Relaxed point defects in Ba3SiTe5 (P4/ncc)

Each is one defect in a periodic cell, named by the atoms that it adds and removes. Nearby atoms may have rearranged, and its site needn't be the most stable one. Unless it was free, the lattice is the bulk crystal's, which may come from another functional.

One interstitial H atom (Ba24HSi8Te40, charge +1), loosely relaxed in r2SCAN:
73
Lattice="9.3641 9.3641 0 -9.3641 9.3641 0 0 0 15.6048" pbc="T T T"
Si -6.988 7.032 0.047
Si 2.382 7.007 0.016
Si -2.334 11.745 0.017
Si 7.069 11.65 0.035
Ba -2.341 16.364 0.183
Te -0.706 10.594 1.511
Te 1.09 14.847 1.513
Te -0.763 1.057 1.573
Te 1.043 5.576 1.565
Te -5.732 8.493 1.641
Te 3.655 8.476 1.584
Te 5.582 12.912 1.583
Te -3.859 12.951 1.589
Te -2.531 7.137 3.397
Te -2.334 16.385 3.786
Ba -0.773 3.751 3.907
Ba 3.809 5.513 3.922
Ba 0.914 8.601 3.85
Ba -0.819 13.208 3.904
Ba 3.722 14.804 3.929
Ba -8.489 8.51 3.969
Ba 5.542 10.212 3.973
Ba -3.919 10.37 4.003
Te 2.363 11.68 4.178
Te 2.323 2.354 4.291
H -1.352 6.756 4.544
Te -3.452 4.032 6.241
Te 0.637 5.928 6.25
Te -5.41 8.16 6.255
Te 3.875 8.183 6.264
Te -1.15 10.082 6.255
Te 8.236 10.21 6.299
Te -3.477 13.263 6.283
Te 0.86 15.124 6.301
Si -2.358 2.419 7.801
Si -6.957 7.001 7.82
Si 2.261 7.057 7.786
Si -2.322 11.655 7.799
Ba 2.305 11.726 7.788
Ba -2.302 16.35 7.792
Ba 2.246 2.313 7.918
Ba -2.352 7.054 8.174
Te 3.434 5.451 9.29
Te 5.445 10.567 9.313
Te -0.835 3.589 9.392
Te -8.233 8.482 9.366
Te 1.136 8.606 9.381
Te -3.844 10.43 9.366
Te -0.817 12.897 9.354
Te 3.641 14.889 9.404
Te -2.324 16.379 11.41
Ba -3.849 13.223 11.612
Ba 0.886 5.544 11.741
Te -2.316 7.028 11.676
Ba 3.879 8.506 11.676
Ba 8.516 10.176 11.686
Ba 0.874 14.872 11.745
Ba -5.535 8.528 11.778
Ba -0.852 10.258 11.751
Ba 5.527 13.178 11.768
Te -7.016 11.698 11.856
Te 2.342 11.708 11.959
Te -1.01 3.719 14.043
Te 0.977 8.322 14.036
Te -1.257 13.321 14.021
Te 3.856 5.722 14.079
Te -5.466 5.805 14.109
Te -3.57 10.194 14.111
Te 5.805 10.171 14.08
Te 0.892 17.664 14.091
Ba -2.211 6.991 15.322
Ba -6.986 11.672 15.437
Ba 2.477 11.693 15.514

One interstitial H atom (Ba24HSi8Te40, charge -1), relaxed in r2SCAN:
73
Lattice="9.3641 9.3641 0 -9.3641 9.3641 0 0 0 15.6048" pbc="T T T"
Ba -7.004 11.545 0.045
Si -2.204 11.808 0.047
Ba 6.981 7.199 0.108
Si 1.502 16.776 0.726
Te 1.486 5.404 1.511
Te 3.543 8.746 1.518
Te -3.895 12.94 1.49
Te 5.389 12.97 1.512
H 0.445 17.459 1.546
Te -0.947 1.158 1.553
Te -5.729 8.353 1.58
Te -0.542 10.798 1.579
Te 1.299 14.481 1.589
Te -2.304 7.13 3.41
Ba -0.794 4.016 3.624
Te -2.259 16.451 3.667
Ba -3.827 10.269 3.835
Ba 3.96 5.616 3.91
Ba 0.868 8.584 3.859
Ba -5.496 5.536 3.996
Ba -8.443 8.672 4.02
Ba 5.556 10.297 3.965
Ba -0.791 13.28 4.028
Te 2.334 2.432 4.062
Te 2.385 11.742 4.426
Te -3.174 4.032 6.14
Te 0.813 5.831 6.18
Te -3.642 13.119 6.236
Te 3.924 8.224 6.304
Te -5.406 8.308 6.272
Te -1.17 10.119 6.293
Te 0.763 15.392 6.307
Te 8.191 9.999 6.391
Ba -6.974 11.696 7.647
Si -2.226 2.408 7.78
Si 2.347 6.971 7.766
Si -6.942 7.091 7.84
Si -2.384 11.658 7.839
Ba -2.414 16.254 7.847
Ba 2.171 11.621 7.926
Ba -2.266 7.037 7.951
Te 3.62 14.745 9.175
Te -0.631 3.537 9.341
Te 3.562 5.424 9.312
Te 5.431 10.762 9.29
Te -0.918 13 9.344
Te 1.073 8.406 9.37
Te -3.933 10.523 9.422
Te -7.952 8.67 9.483
Te -2.262 16.435 11.353
Te -2.259 7.078 11.485
Ba 3.95 8.549 11.488
Ba -0.826 0.881 11.715
Ba -3.771 3.948 11.714
Ba -0.84 10.26 11.719
Te 2.321 11.618 11.683
Ba 0.999 14.888 11.694
Ba 0.911 5.536 11.774
Ba -3.85 13.243 11.776
Ba -5.424 8.47 11.922
Te -6.988 11.703 12.126
Te -5.625 5.624 13.877
Te 4.004 6.123 13.981
Te 5.752 10.273 13.99
Te -1.132 13.394 14.041
Te -1.063 3.868 14.101
Te 0.763 17.58 14.1
Te 0.601 8.154 14.155
Te -3.43 10.215 14.155
Ba 2.477 11.846 15.183
Ba -2.72 6.832 15.432
Si 2.378 7.152 15.579
Si 6.947 11.778 15.591

One interstitial H atom (Ba24HSi8Te40, atomic moments summing to 0.6 μB), loosely relaxed in r2SCAN:
73
Lattice="9.3641 9.3641 0 -9.3641 9.3641 0 0 0 15.6048" pbc="T T T"
Si -2.199 11.805 0.044
Ba 6.968 7.152 0.108
Ba -6.878 11.558 0.076
Si 1.548 16.719 0.827
Te -0.903 1.148 1.442
Te 5.362 12.993 1.43
Te 1.48 5.377 1.485
Te 3.564 8.705 1.526
Te -3.839 12.977 1.508
H 0.44 17.429 1.539
Te -5.693 8.321 1.648
Te -0.582 10.757 1.599
Te 1.336 14.424 1.638
Te -2.291 7.116 3.437
Ba -0.787 3.993 3.609
Te -2.255 16.459 3.664
Ba 3.954 5.614 3.906
Ba 0.876 8.563 3.869
Ba -3.812 10.279 3.863
Ba 5.561 10.301 3.945
Te 2.348 2.449 4.045
Ba -5.482 5.521 4.043
Ba -0.803 13.269 4.045
Ba -8.453 8.695 4.061
Te 2.381 11.723 4.394
Te -3.173 4.032 6.134
Te 0.834 5.794 6.198
Te -3.65 13.123 6.234
Te -5.397 8.315 6.291
Te 3.899 8.26 6.319
Te -1.158 10.106 6.284
Te 0.752 15.385 6.317
Te 8.176 10.013 6.398
Ba -6.99 11.732 7.642
Si -2.243 2.416 7.786
Si 2.339 6.981 7.776
Si -6.951 7.101 7.832
Si -2.381 11.652 7.807
Ba -2.419 16.264 7.843
Ba 2.185 11.61 7.889
Ba -2.263 7.019 7.964
Te 3.614 14.748 9.158
Te 3.587 5.463 9.325
Te 5.416 10.781 9.305
Te -0.909 12.971 9.316
Te -0.678 3.567 9.361
Te 1.043 8.409 9.376
Te -3.931 10.544 9.399
Te -7.98 8.683 9.467
Te -2.266 16.441 11.375
Te -2.276 7.068 11.528
Ba 3.938 8.557 11.492
Ba 0.92 14.866 11.559
Ba -0.825 0.886 11.713
Ba -3.849 3.961 11.707
Ba -0.838 10.261 11.731
Te 2.326 11.653 11.724
Ba 0.92 5.534 11.783
Ba -5.383 8.548 11.795
Ba -3.848 13.243 11.779
Te -7.006 11.7 12.155
Te 3.56 15.161 13.88
Te -1.186 3.968 14.046
Te 4.005 6.108 13.972
Te 5.761 10.241 13.977
Te -1.096 13.373 14.04
Te 0.646 8.192 14.149
Te 0.997 17.448 14.108
Te -3.465 10.225 14.169
Ba 2.399 11.714 15.236
Si -2.421 2.425 15.543
Ba -2.675 6.915 15.485
Si 2.388 7.131 15.576
